Relaxed structures: HfTiF6

In HfTiF6, one Hf atom in 4 was replaced by La or Lu. All runs used one cell of 32 atoms, in which the atoms and the lattice relaxed.

HfTiF6 (Fm-3m), spin-polarized, relaxed in PBEsol:
{"group": "Fm-3m", "cell": {"a": 8.134}, "sites": [["F", "24e", 0, 0, 0.2475], ["Hf", "4a", 0, 0, 0], ["Ti", "4b", 0, 0, 0.5]]}

La substituting for Hf in HfTiF6 (Fm-3m), 1 in 4, spin-polarized, relaxed in PBEsol:
{"group": "R-3", "cell": {"a": 11.417, "c": 14.282}, "sites": [["F", "18f", 0.0109, 0.2726, 0.7353], ["F", "18f", 0.0121, 0.2358, 0.2423], ["F", "18f", 0.0368, 0.1779, 0.9062], ["F", "18f", 0.0837, 0.9142, 0.4167], ["Hf", "9e", 0, 0.5, 0], ["La", "3a", 0, 0, 0], ["Ti", "3b", 0, 0, 0.5], ["Ti", "9d", 0, 0.5, 0.5]]}

La substituting for Hf in HfTiF6 (Fm-3m), 1 in 4, spin-polarized, relaxed in r2SCAN:
{"group": "R-3", "cell": {"a": 11.418, "c": 14.287}, "sites": [["F", "18f", 0.0094, 0.2807, 0.7338], ["F", "18f", 0.0145, 0.2296, 0.2424], ["F", "18f", 0.0288, 0.1776, 0.9058], ["F", "18f", 0.077, 0.9062, 0.417], ["Hf", "9e", 0, 0.5, 0], ["La", "3a", 0, 0, 0], ["Ti", "3b", 0, 0, 0.5], ["Ti", "9d", 0, 0.5, 0.5]]}

Lu substituting for Hf in HfTiF6 (Fm-3m), 1 in 4, spin-polarized, relaxed in PBEsol (doubtful):
{"group": "Pm-3m", "cell": {"a": 8.15}, "sites": [["F", "6e", 0, 0, 0.2594], ["F", "6f", 0.2472, 0.5, 0.5], ["F", "12h", 0, 0.2531, 0.5], ["Hf", "3c", 0, 0.5, 0.5], ["Lu", "1a", 0, 0, 0], ["Ti", "1b", 0.5, 0.5, 0.5], ["Ti", "3d", 0, 0, 0.5]]}

Lu substituting for Hf in HfTiF6 (Fm-3m), 1 in 4, spin-polarized, relaxed in r2SCAN:
{"group": "Pm-3m", "cell": {"a": 8.192}, "sites": [["F", "6e", 0, 0, 0.2591], ["F", "6f", 0.2448, 0.5, 0.5], ["F", "12h", 0, 0.2547, 0.5], ["Hf", "3c", 0, 0.5, 0.5], ["Lu", "1a", 0, 0, 0], ["Ti", "1b", 0.5, 0.5, 0.5], ["Ti", "3d", 0, 0, 0.5]]}
